Relaxed structures from a DFT study of CoCp2 adsorbed on α-quartz SiO2(0001) with 9.7 geminal silanols per nm²

They can include metastable forms and reference structures, such as a clean host or a free molecule. Learned potentials proposed many of the starting structures, and made any amorphous part.

A slab (C10CoH38O84Si35, net moment 1 μB), relaxed in r2SCAN+rVV10 with the first 56 atoms held:
168
Lattice="12.8783 0 0 -6.4392 11.153 0 0 0 30" pbc="T T F"
O 4.898 0.035 5
H 0.004 0.703 5.009
O 0.299 1.628 5
H 8.283 2.296 5.009
O 8.578 3.221 5
H 3.683 3.89 5.009
O 3.978 4.815 5
H -0.916 5.483 5.009
O -0.621 6.408 5
H 7.363 7.076 5.009
O 7.658 8.001 5
H 2.764 8.669 5.009
O 3.058 9.595 5
H -1.836 10.263 5.009
H 6.634 0.006 5.192
H 2.035 1.599 5.192
H 10.314 3.192 5.192
H 5.714 4.786 5.192
H 1.115 6.379 5.192
H -3.485 7.972 5.192
H 4.794 9.565 5.192
O 7.541 0.274 5.441
O 2.942 1.867 5.441
O -1.658 3.46 5.441
O 6.621 5.053 5.441
O 2.022 6.647 5.441
O -2.578 8.24 5.441
O 5.701 9.833 5.441
Si 4.106 0.968 6.098
Si -0.493 2.562 6.098
Si 7.786 4.155 6.098
Si 3.187 5.748 6.098
Si -1.413 7.341 6.098
Si 6.866 8.935 6.098
Si 2.267 10.528 6.098
O 9.677 0.513 6.697
O 5.077 2.107 6.697
O 0.478 3.7 6.697
O 8.757 5.293 6.697
O 4.157 6.887 6.697
O -0.442 8.48 6.697
O -5.042 10.073 6.697
O -0.869 1.538 7.291
O 7.41 3.131 7.291
O 2.81 4.724 7.291
O -1.789 6.317 7.291
O 6.49 7.911 7.291
O 1.891 9.504 7.291
O -2.709 11.097 7.291
Si 10.744 0.739 7.89
Si 6.144 2.333 7.89
Si 1.545 3.926 7.89
Si -3.054 5.519 7.89
Si 5.224 7.113 7.89
Si 0.625 8.706 7.89
Si -3.974 10.299 7.89
O 6.62 0.921 8.501
O 2.013 2.503 8.485
O 10.295 4.097 8.478
O 5.69 5.695 8.492
O 1.104 7.29 8.491
O -3.48 8.876 8.46
O 4.774 10.473 8.493
O 10.063 1.572 9.095
O 5.458 3.177 9.093
O 0.875 4.766 9.098
O 9.134 6.347 9.088
O 4.545 7.947 9.097
O -0.055 9.546 9.091
O -4.651 11.126 9.099
Si 1.743 1.47 9.697
Si 10.023 3.067 9.691
Si 5.423 4.667 9.71
Si 0.834 6.26 9.706
Si -3.784 7.848 9.667
Si 4.493 9.44 9.704
Si -0.092 11.034 9.709
O 7.628 8.088 10.29
O 4.889 0.089 10.374
O 0.284 1.667 10.362
O 8.572 3.272 10.371
O 3.991 4.898 10.422
O -0.626 6.471 10.368
O 3.038 9.639 10.374
O 7.484 0.106 10.838
O 2.883 1.709 10.818
O -1.711 3.31 10.806
O 6.577 4.901 10.821
O 1.972 6.499 10.832
O -2.671 8.066 10.814
O 5.623 9.672 10.84
Si 6.95 8.99 11.444
Si 4.18 1.025 11.486
Si -0.416 2.619 11.466
Si 7.87 4.21 11.484
Si 3.258 5.826 11.532
Si -1.354 7.41 11.466
Si 2.332 10.554 11.508
O -0.329 8.552 11.948
O 9.849 0.48 12.034
O 5.251 2.116 11.995
O 0.667 3.703 11.959
O 8.94 5.303 11.991
O -4.867 10.086 11.962
O 4.304 6.92 12.091
O 6.568 8.092 12.728
O 3.724 0.192 12.794
O -0.875 1.806 12.783
O 7.42 3.376 12.793
O 2.785 4.977 12.823
O -1.778 6.575 12.787
O 1.87 9.701 12.8
Si 10.778 0.884 13.298
Si 6.171 2.47 13.283
Si 1.547 4.041 13.281
Si -3.018 5.66 13.277
Si 5.321 7.248 13.31
Si 0.583 8.832 13.263
Si -3.969 10.438 13.267
O 6.905 1.223 14.002
O 2.309 2.792 13.972
O -2.274 4.406 13.98
O 6.011 5.972 14.024
O 1.202 7.529 13.961
O -3.231 9.187 13.98
O 5.125 10.827 14.028
H 0.764 6.675 14.122
H 6.497 0.349 14.177
H 1.898 1.929 14.176
H 10.193 3.538 14.17
H -0.38 4.664 14.241
H 5.607 5.088 14.164
H -3.637 8.317 14.166
H 4.783 9.92 14.196
H -5.86 11.147 14.249
O 1.539 0.172 14.276
H 8.908 1.579 14.321
O 9.858 1.789 14.305
H 4.303 3.192 14.302
O 5.257 3.385 14.288
O 0.573 4.874 14.296
H 7.987 6.334 14.294
O 8.938 6.541 14.303
H -1.269 9.589 14.261
O -0.312 9.772 14.27
O 4.605 8.256 14.374
H 3.959 7.942 15.03
H 3.128 5.977 15.166
H 2.565 9.653 15.3
C 3.2 6.024 16.243
C 2.592 9.55 16.374
H 5.349 6.454 16.65
H 1.072 5.745 16.852
H 0.492 8.984 16.86
H 4.735 9.885 16.886
C 4.352 6.275 17.023
C 2.098 5.905 17.146
C 1.493 9.188 17.207
C 3.728 9.664 17.207
Co 2.946 7.752 17.461
C 3.976 6.209 18.412
C 2.598 5.93 18.485
C 1.92 9.233 18.574
C 3.304 9.484 18.573
H 4.645 6.355 19.247
H 2.007 5.849 19.383
H 1.308 9.018 19.436
H 3.949 9.521 19.438

A slab (C10CoH38O84Si35, net moment 1 μB), relaxed in r2SCAN+rVV10 with the first 56 atoms held:
168
Lattice="12.8783 0 0 -6.4392 11.153 0 0 0 30" pbc="T T F"
O 4.898 0.035 5
H 0.004 0.703 5.009
O 0.299 1.628 5
H 8.283 2.296 5.009
O 8.578 3.221 5
H 3.683 3.89 5.009
O 3.978 4.815 5
H -0.916 5.483 5.009
O -0.621 6.408 5
H 7.363 7.076 5.009
O 7.658 8.001 5
H 2.764 8.669 5.009
O 3.058 9.595 5
H -1.836 10.263 5.009
H 6.634 0.006 5.192
H 2.035 1.599 5.192
H 10.314 3.192 5.192
H 5.714 4.786 5.192
H 1.115 6.379 5.192
H -3.485 7.972 5.192
H 4.794 9.565 5.192
O 7.541 0.274 5.441
O 2.942 1.867 5.441
O -1.658 3.46 5.441
O 6.621 5.053 5.441
O 2.022 6.647 5.441
O -2.578 8.24 5.441
O 5.701 9.833 5.441
Si 4.106 0.968 6.098
Si -0.493 2.562 6.098
Si 7.786 4.155 6.098
Si 3.187 5.748 6.098
Si -1.413 7.341 6.098
Si 6.866 8.935 6.098
Si 2.267 10.528 6.098
O 9.677 0.513 6.697
O 5.077 2.107 6.697
O 0.478 3.7 6.697
O 8.757 5.293 6.697
O 4.157 6.887 6.697
O -0.442 8.48 6.697
O -5.042 10.073 6.697
O -0.869 1.538 7.291
O 7.41 3.131 7.291
O 2.81 4.724 7.291
O -1.789 6.317 7.291
O 6.49 7.911 7.291
O 1.891 9.504 7.291
O -2.709 11.097 7.291
Si 10.744 0.739 7.89
Si 6.144 2.333 7.89
Si 1.545 3.926 7.89
Si -3.054 5.519 7.89
Si 5.224 7.113 7.89
Si 0.625 8.706 7.89
Si -3.974 10.299 7.89
O 6.612 0.914 8.488
O 2.025 2.511 8.492
O 10.318 4.097 8.463
O 5.692 5.692 8.488
O 1.1 7.294 8.502
O -3.507 8.876 8.485
O 4.773 10.47 8.48
O 10.056 1.569 9.089
O 5.467 3.166 9.099
O 0.863 4.764 9.09
O 9.147 6.345 9.098
O 4.54 7.944 9.094
O -0.061 9.551 9.092
O -4.641 11.141 9.099
Si 1.759 1.481 9.709
Si 10.018 3.069 9.672
Si 5.414 4.66 9.701
Si 0.826 6.252 9.708
Si -3.78 7.841 9.696
Si 4.497 9.438 9.692
Si -0.092 11.043 9.709
O 8.553 3.306 10.3
O 4.918 0.129 10.425
O 0.301 1.693 10.374
O 3.958 4.859 10.37
O -0.633 6.461 10.371
O 7.636 8.033 10.355
O 3.048 9.642 10.373
O 7.502 0.126 10.816
O 2.896 1.724 10.835
O -1.743 3.287 10.816
O 6.547 4.899 10.831
O 1.961 6.474 10.84
O -2.642 8.081 10.82
O 5.641 9.677 10.808
Si 7.87 4.217 11.445
Si 4.184 1.054 11.537
Si -0.429 2.631 11.472
Si 3.252 5.771 11.504
Si -1.342 7.397 11.483
Si 6.935 8.981 11.461
Si 2.349 10.585 11.486
O -4.857 10.066 11.947
O 9.865 0.518 11.993
O 0.597 3.768 11.964
O 8.935 5.314 11.958
O 4.328 6.856 12.022
O -0.271 8.491 11.989
O 5.22 2.148 12.113
O 7.48 3.335 12.736
O 3.701 0.186 12.814
O -0.856 1.792 12.79
O 2.801 4.918 12.799
O -1.793 6.569 12.796
O 6.484 8.168 12.782
O 1.893 9.754 12.795
Si 10.78 0.88 13.28
Si 6.25 2.471 13.326
Si 1.515 4.057 13.274
Si -3.048 5.661 13.265
Si 5.254 7.248 13.292
Si 0.649 8.839 13.278
Si -3.983 10.412 13.266
O 6.977 1.179 13.976
O 2.119 2.755 13.988
O -2.316 4.41 13.983
O 6.034 6.034 14.019
O 1.389 7.595 13.994
O -3.23 9.168 13.981
O 5.086 10.777 13.984
H 1.685 1.892 14.12
H -3.629 8.288 14.147
H 6.548 0.321 14.163
H 10.157 3.54 14.169
H 5.677 5.147 14.238
H 0.988 6.715 14.161
H 4.675 9.909 14.171
H -5.907 11.044 14.232
O 1.485 0.099 14.278
H 8.908 1.552 14.299
O 9.86 1.762 14.304
H -0.327 4.819 14.286
O 0.627 5.011 14.274
H 7.943 6.366 14.259
O 8.901 6.558 14.269
H 3.374 7.96 14.28
O 4.329 8.153 14.296
H -1.235 9.544 14.266
O -0.28 9.732 14.294
O 5.537 3.442 14.425
H 4.965 3.047 15.107
H 4.027 0.774 15.16
C 4.316 1.163 16.125
H 2.898 2.864 16.402
H -4.255 9.641 16.497
H -0.439 10.957 16.726
C 3.738 2.293 16.765
C 5.37 0.648 16.963
H 0.688 0.516 17.43
C -4.177 10.087 17.476
Co 3.512 0.513 17.896
C -4.979 11.146 17.973
C 5.406 1.423 18.137
C 4.351 2.388 18.052
H -2.528 8.892 18.424
C -3.257 9.683 18.508
H 4.1 3.11 18.814
H 6.061 1.276 18.981
C 1.974 0.335 19.251
C -3.435 10.544 19.603
H 1.625 1.139 19.88
H -2.87 10.54 20.521

A slab (C10CoH38O84Si35, net moment 1 μB), relaxed in r2SCAN+rVV10 with the first 56 atoms held:
168
Lattice="12.8783 0 0 -6.4392 11.153 0 0 0 30" pbc="T T F"
O 4.898 0.035 5
H 0.004 0.703 5.009
O 0.299 1.628 5
H 8.283 2.296 5.009
O 8.578 3.221 5
H 3.683 3.89 5.009
O 3.978 4.815 5
H -0.916 5.483 5.009
O -0.621 6.408 5
H 7.363 7.076 5.009
O 7.658 8.001 5
H 2.764 8.669 5.009
O 3.058 9.595 5
H -1.836 10.263 5.009
H 6.634 0.006 5.192
H 2.035 1.599 5.192
H 10.314 3.192 5.192
H 5.714 4.786 5.192
H 1.115 6.379 5.192
H -3.485 7.972 5.192
H 4.794 9.565 5.192
O 7.541 0.274 5.441
O 2.942 1.867 5.441
O -1.658 3.46 5.441
O 6.621 5.053 5.441
O 2.022 6.647 5.441
O -2.578 8.24 5.441
O 5.701 9.833 5.441
Si 4.106 0.968 6.098
Si -0.493 2.562 6.098
Si 7.786 4.155 6.098
Si 3.187 5.748 6.098
Si -1.413 7.341 6.098
Si 6.866 8.935 6.098
Si 2.267 10.528 6.098
O 9.677 0.513 6.697
O 5.077 2.107 6.697
O 0.478 3.7 6.697
O 8.757 5.293 6.697
O 4.157 6.887 6.697
O -0.442 8.48 6.697
O -5.042 10.073 6.697
O -0.869 1.538 7.291
O 7.41 3.131 7.291
O 2.81 4.724 7.291
O -1.789 6.317 7.291
O 6.49 7.911 7.291
O 1.891 9.504 7.291
O -2.709 11.097 7.291
Si 10.744 0.739 7.89
Si 6.144 2.333 7.89
Si 1.545 3.926 7.89
Si -3.054 5.519 7.89
Si 5.224 7.113 7.89
Si 0.625 8.706 7.89
Si -3.974 10.299 7.89
O 6.612 0.912 8.488
O 2.021 2.514 8.502
O 10.292 4.096 8.485
O 5.693 5.691 8.481
O 1.093 7.287 8.488
O -3.493 8.884 8.492
O 4.799 10.47 8.464
O 10.066 1.566 9.098
O 5.461 3.164 9.094
O 0.859 4.771 9.092
O 9.158 6.361 9.099
O 4.536 7.942 9.089
O -0.052 9.539 9.099
O -4.657 11.137 9.09
Si 1.746 1.472 9.708
Si 10.019 3.062 9.696
Si 5.418 4.659 9.692
Si 0.828 6.263 9.709
Si -3.76 7.854 9.709
Si 4.498 9.443 9.672
Si -0.105 11.034 9.7
O 3.032 9.68 10.3
O 4.878 0.078 10.368
O 0.287 1.682 10.371
O 8.557 3.256 10.356
O 3.968 4.861 10.373
O -0.601 6.501 10.425
O 7.659 8.066 10.373
O 7.466 0.12 10.831
O 2.88 1.693 10.84
O -1.721 3.301 10.82
O 6.562 4.897 10.809
O 1.983 6.498 10.817
O -2.623 8.096 10.835
O 5.615 9.659 10.817
Si 2.35 10.591 11.445
Si 4.172 0.99 11.504
Si -0.422 2.617 11.483
Si 7.855 4.202 11.464
Si 3.27 5.804 11.486
Si -1.335 7.426 11.537
Si 6.93 9.003 11.472
O 9.855 0.535 11.957
O 5.247 2.075 12.021
O 0.65 3.71 11.99
O 8.939 5.288 11.953
O 4.347 6.89 11.992
O -4.922 10.14 11.963
O -0.298 8.521 12.111
O 1.96 9.71 12.736
O 3.721 0.136 12.798
O -0.872 1.788 12.796
O 7.405 3.384 12.781
O 2.815 4.971 12.795
O -1.817 6.559 12.815
O 6.505 8.162 12.789
Si 10.751 0.879 13.264
Si 6.174 2.466 13.292
Si 1.572 4.057 13.278
Si -3.06 5.63 13.27
Si 5.263 7.251 13.28
Si 0.733 8.842 13.324
Si -4.004 10.428 13.273
O 6.954 1.25 14.017
O 2.312 2.812 13.993
O -2.304 4.383 13.976
O 6.008 5.995 13.985
O 1.466 7.55 13.967
O -3.401 9.125 13.986
O 5.044 10.781 13.98
H 10.173 3.504 14.142
H -3.832 8.261 14.117
H 6.595 0.364 14.238
H 1.911 1.932 14.16
H 5.596 5.127 14.17
H 7.9 6.26 14.244
H 1.037 6.692 14.159
H 4.639 9.911 14.167
H 0.594 0.038 14.285
O 1.548 0.229 14.273
H 8.865 1.584 14.259
O 9.822 1.776 14.269
H 4.295 3.177 14.28
O 5.249 3.37 14.297
H -0.309 4.76 14.271
O 0.646 4.95 14.297
O 8.853 6.468 14.289
H 3.39 7.925 14.296
O 4.343 8.133 14.303
O 0.018 9.807 14.427
H -0.553 9.405 15.105
H -1.375 7.047 15.179
C -1.115 7.476 16.135
H -2.617 9.109 16.358
H 9.762 4.711 16.545
C -1.755 8.588 16.743
H 0.622 6.212 16.789
C -0.05 7.03 16.999
H 8.16 6.683 17.42
C 9.806 5.182 17.515
Co -1.904 6.828 17.916
C 8.949 6.208 17.98
C -1.159 8.745 18.034
C -0.058 7.839 18.151
H -1.372 4.094 18.503
C -2.141 4.849 18.564
H -1.454 9.473 18.774
H 0.596 7.746 19.004
C -3.444 6.602 19.258
C -2.379 5.714 19.644
H -3.841 7.402 19.865
H -1.827 5.755 20.569

A slab (C10CoH38O84Si35, net moment 1 μB), relaxed in r2SCAN+rVV10 with the first 56 atoms held:
168
Lattice="12.8783 0 0 -6.4392 11.153 0 0 0 30" pbc="T T F"
O 4.9 0.04 5
H 0 0.7 5.01
O 0.3 1.63 5
H 8.28 2.3 5.01
O 8.58 3.22 5
H 3.68 3.89 5.01
O 3.98 4.82 5
H -0.92 5.48 5.01
O -0.62 6.41 5
H 7.36 7.08 5.01
O 7.66 8 5
H 2.76 8.67 5.01
O 3.06 9.6 5
H -1.84 10.26 5.01
H 6.63 0.01 5.19
H 2.04 1.6 5.19
H 10.31 3.19 5.19
H 5.71 4.79 5.19
H 1.12 6.38 5.19
H -3.48 7.97 5.19
H 4.79 9.56 5.19
O 7.54 0.27 5.44
O 2.94 1.87 5.44
O -1.66 3.46 5.44
O 6.62 5.05 5.44
O 2.02 6.65 5.44
O -2.58 8.24 5.44
O 5.7 9.83 5.44
Si 4.11 0.97 6.1
Si -0.49 2.56 6.1
Si 7.79 4.16 6.1
Si 3.19 5.75 6.1
Si -1.41 7.34 6.1
Si 6.87 8.94 6.1
Si 2.27 10.53 6.1
O 9.68 0.51 6.7
O 5.08 2.11 6.7
O 0.48 3.7 6.7
O 8.76 5.29 6.7
O 4.16 6.89 6.7
O -0.44 8.48 6.7
O -5.04 10.07 6.7
O -0.87 1.54 7.29
O 7.41 3.13 7.29
O 2.81 4.72 7.29
O -1.79 6.32 7.29
O 6.49 7.91 7.29
O 1.89 9.5 7.29
O -2.71 11.1 7.29
Si 10.74 0.74 7.89
Si 6.14 2.33 7.89
Si 1.54 3.93 7.89
Si -3.05 5.52 7.89
Si 5.22 7.11 7.89
Si 0.62 8.71 7.89
Si -3.97 10.3 7.89
O 6.61 0.908 8.485
O 2.012 2.509 8.482
O 10.297 4.104 8.494
O 5.698 5.694 8.489
O 1.117 7.288 8.463
O -3.501 8.882 8.494
O 4.78 10.482 8.503
O 10.055 1.585 9.091
O 5.472 3.17 9.1
O 0.852 4.76 9.088
O 9.148 6.355 9.096
O 4.543 7.951 9.092
O -0.057 9.535 9.1
O -4.653 11.134 9.093
Si 1.742 1.476 9.692
Si 10.023 3.075 9.71
Si 5.432 4.665 9.706
Si 0.815 6.26 9.669
Si -3.785 7.847 9.704
Si 4.506 9.44 9.709
Si -0.099 11.031 9.7
O -0.652 6.497 10.293
O 4.881 0.075 10.364
O 0.291 1.676 10.372
O 8.59 3.308 10.418
O 3.973 4.879 10.371
O 7.638 8.046 10.373
O 3.048 9.648 10.374
O 7.481 0.115 10.82
O 2.886 1.718 10.807
O -1.704 3.305 10.823
O 6.57 4.908 10.831
O 1.929 6.475 10.816
O -2.657 8.081 10.842
O 5.643 9.664 10.839
Si -1.33 7.399 11.447
Si 4.18 1.027 11.468
Si -0.41 2.614 11.485
Si 7.857 4.234 11.529
Si 3.245 5.818 11.469
Si 6.931 8.96 11.507
Si 2.34 10.584 11.486
O 9.851 0.522 11.995
O 5.264 2.111 11.96
O 0.661 3.707 11.991
O 4.269 6.958 11.955
O -0.268 8.495 11.965
O -4.87 10.041 12.032
O 8.904 5.328 12.088
O -1.712 6.5 12.73
O 3.722 0.213 12.785
O -0.859 1.781 12.795
O 7.384 3.384 12.82
O 2.82 4.981 12.788
O 6.471 8.107 12.801
O 1.886 9.751 12.795
Si 10.77 0.875 13.284
Si 6.147 2.449 13.28
Si 1.58 4.065 13.277
Si -2.959 5.653 13.309
Si 5.185 7.239 13.267
Si 0.631 8.845 13.269
Si -3.942 10.442 13.297
O 6.909 1.2 13.971
O 2.325 2.811 13.981
O -2.268 4.376 14.018
O 5.806 5.935 13.964
O 1.368 7.593 13.982
O -3.156 9.23 14.024
O 5.065 10.78 14.003
H 5.367 5.081 14.124
H 6.498 0.337 14.177
H 1.913 1.944 14.172
H 4.221 3.072 14.242
H 10.206 3.493 14.16
H 0.962 6.724 14.167
H -3.5 8.325 14.194
H 4.658 9.906 14.179
O 1.577 0.192 14.306
H 8.901 1.598 14.303
O 9.856 1.79 14.289
O 5.173 3.282 14.296
H -0.294 4.739 14.291
O 0.657 4.946 14.303
H 3.338 7.994 14.272
O 4.294 8.178 14.278
H -1.259 9.555 14.25
O -0.299 9.732 14.278
H -5.813 11.136 14.32
O -3.676 6.658 14.374
H 8.564 6.341 15.037
H 7.721 4.385 15.155
H 7.157 8.05 15.333
C 7.798 4.417 16.231
C 7.221 7.943 16.405
H 9.956 4.803 16.636
H 5.667 4.171 16.845
H -3.492 8.24 16.843
C 8.957 4.638 17.01
H 5.129 7.413 16.964
C 6.697 4.308 17.136
C -4.491 8.035 17.198
C 6.145 7.598 17.276
Co 7.581 6.135 17.471
C 8.585 4.56 18.4
C 7.202 4.309 18.474
C 6.621 7.63 18.627
C 8.009 7.854 18.577
H 9.259 4.682 19.234
H 6.613 4.228 19.373
H -4.194 7.876 19.418
H 6.036 7.422 19.509
